Relaxed surfaces of GeSnFe6 (P-6m2)

Miller indices refer to the conventional cell with roughly a = 5.3 Å, c = 4.3 Å. A slab's termination, or an adsorbate's site, needn't be the most stable one. Unless it was free, the lattice is the bulk crystal's, which may come from another functional.

A (0001) slab (12 Fe, 2 Ge and 2 Sn atoms, net moment 29.3 μB), relaxed in RPBE with the first 8 atoms held:
16
Lattice="5.3613 0 0 -2.6807 4.643 0 0 0 20.7578" pbc="T T F"
Ge 0 3.095 5.75
Fe 1.245 0.719 5.92
Fe 4.116 0.719 5.92
Fe 2.681 3.205 5.92
Fe 0 1.489 8.049
Sn 2.681 1.548 8.049
Fe -1.391 3.899 8.049
Fe 1.391 3.899 8.049
Ge 0 3.095 10.145
Fe 1.258 0.727 10.244
Fe 4.103 0.727 10.244
Fe 2.681 3.19 10.244
Fe 0 1.521 12.244
Fe -1.363 3.882 12.244
Fe 1.363 3.882 12.244
Sn 2.681 1.548 12.832

A (0001) slab with C added as an adsorbate (1 C, 12 Fe, 2 Ge and 2 Sn atoms, net moment 26.1 μB), relaxed in RPBE with the first 8 atoms held:
17
Lattice="5.3613 0 0 -2.6807 4.643 0 0 0 20.7578" pbc="T T F"
Sn 2.681 1.548 5.447
Fe 0 1.508 6.012
Fe -1.374 3.889 6.012
Fe 1.374 3.889 6.012
Fe 1.231 0.711 8.049
Fe 4.13 0.711 8.049
Ge 0 3.095 8.049
Fe 2.681 3.221 8.049
Fe 0 1.478 10.242
Sn 2.681 1.548 10.192
Fe -1.4 3.904 10.242
Fe 1.4 3.904 10.242
Ge 0 3.095 12.316
Fe 1.272 0.734 12.423
Fe 4.089 0.734 12.423
Fe 2.681 3.174 12.423
C 2.681 1.548 13.232

A (0001) slab with C added as an adsorbate (1 C, 12 Fe, 2 Ge and 2 Sn atoms, net moment 27.3 μB), relaxed in RPBE with the first 8 atoms held:
17
Lattice="5.3613 0 0 -2.6807 4.643 0 0 0 20.7578" pbc="T T F"
Sn 2.681 1.548 5.447
Fe 0 1.508 6.012
Fe -1.374 3.889 6.012
Fe 1.374 3.889 6.012
Fe 1.231 0.711 8.049
Fe 4.13 0.711 8.049
Ge 0 3.095 8.049
Fe 2.681 3.221 8.049
Fe 0 1.472 10.23
Sn 2.681 1.548 10.217
Fe -1.406 3.907 10.23
Fe 1.406 3.907 10.23
Ge 0 3.095 12.3
Fe 1.319 0.761 12.434
Fe 4.043 0.761 12.434
Fe 2.681 3.12 12.434
C 0 0 13.413

A (0001) slab with O added as an adsorbate (12 Fe, 2 Ge, 1 O and 2 Sn atoms, net moment 29.6 μB), relaxed in RPBE with the first 8 atoms held:
17
Lattice="5.3613 0 0 -2.6807 4.643 0 0 0 20.7578" pbc="T T F"
Sn 2.681 1.548 5.447
Fe 0 1.508 6.012
Fe -1.374 3.889 6.012
Fe 1.374 3.889 6.012
Fe 1.231 0.711 8.049
Fe 4.13 0.711 8.049
Ge 0 3.095 8.049
Fe 2.681 3.221 8.049
Fe 0 1.468 10.24
Sn 2.681 1.548 10.203
Fe -1.41 3.909 10.24
Fe 1.41 3.909 10.24
Fe 1.357 0.783 12.428
Fe 4.004 0.783 12.428
Ge 0 3.095 12.364
Fe 2.681 3.076 12.428
O 0 0 13.497

A (0001) slab with O added as an adsorbate (12 Fe, 2 Ge, 1 O and 2 Sn atoms, net moment 29.5 μB), relaxed in RPBE with the first 8 atoms held:
17
Lattice="5.3613 0 0 -2.6807 4.643 0 0 0 20.7578" pbc="T T F"
Sn 2.681 1.548 5.447
Fe 0 1.508 6.012
Fe -1.374 3.889 6.012
Fe 1.374 3.889 6.012
Fe 1.231 0.711 8.049
Fe 4.13 0.711 8.049
Ge 0 3.095 8.049
Fe 2.681 3.221 8.049
Sn 2.681 1.548 10.184
Fe 0 1.461 10.252
Fe -1.415 3.912 10.252
Fe 1.415 3.912 10.252
Ge 0 3.095 12.334
Fe 1.264 0.73 12.452
Fe 4.097 0.73 12.452
Fe 2.681 3.184 12.452
O 2.681 1.548 13.461

A (0001) slab with O added as an adsorbate (12 Fe, 2 Ge, 1 O and 2 Sn atoms, net moment 29.2 μB), relaxed in RPBE with the first 8 atoms held:
17
Lattice="5.3613 0 0 -2.6807 4.643 0 0 0 20.7578" pbc="T T F"
Ge 0 3.095 5.75
Fe 1.245 0.719 5.92
Fe 4.116 0.719 5.92
Fe 2.681 3.205 5.92
Fe 0 1.489 8.049
Sn 2.681 1.548 8.049
Fe -1.391 3.899 8.049
Fe 1.391 3.899 8.049
Fe 1.255 0.725 10.236
Fe 4.106 0.725 10.236
Ge 0 3.095 10.163
Fe 2.681 3.194 10.236
Fe 0 1.572 12.256
Fe -1.319 3.857 12.256
Fe 1.319 3.857 12.256
Sn 2.681 1.548 12.771
O 0 0 13.345

A (0001) slab (12 Fe, 2 Ge and 2 Sn atoms, net moment 29.3 μB), relaxed in RPBE with the first 8 atoms held:
16
Lattice="5.3613 0 0 -2.6807 4.643 0 0 0 20.7578" pbc="T T F"
Sn 2.681 1.548 5.447
Fe 0 1.508 6.012
Fe -1.374 3.889 6.012
Fe 1.374 3.889 6.012
Fe 1.231 0.711 8.049
Fe 4.13 0.711 8.049
Ge 0 3.095 8.049
Fe 2.681 3.221 8.049
Fe 0 1.482 10.243
Sn 2.681 1.548 10.192
Fe -1.397 3.902 10.243
Fe 1.397 3.902 10.243
Fe 1.263 0.729 12.347
Fe 4.098 0.729 12.347
Fe 2.681 3.185 12.347
Ge 0 3.095 12.516
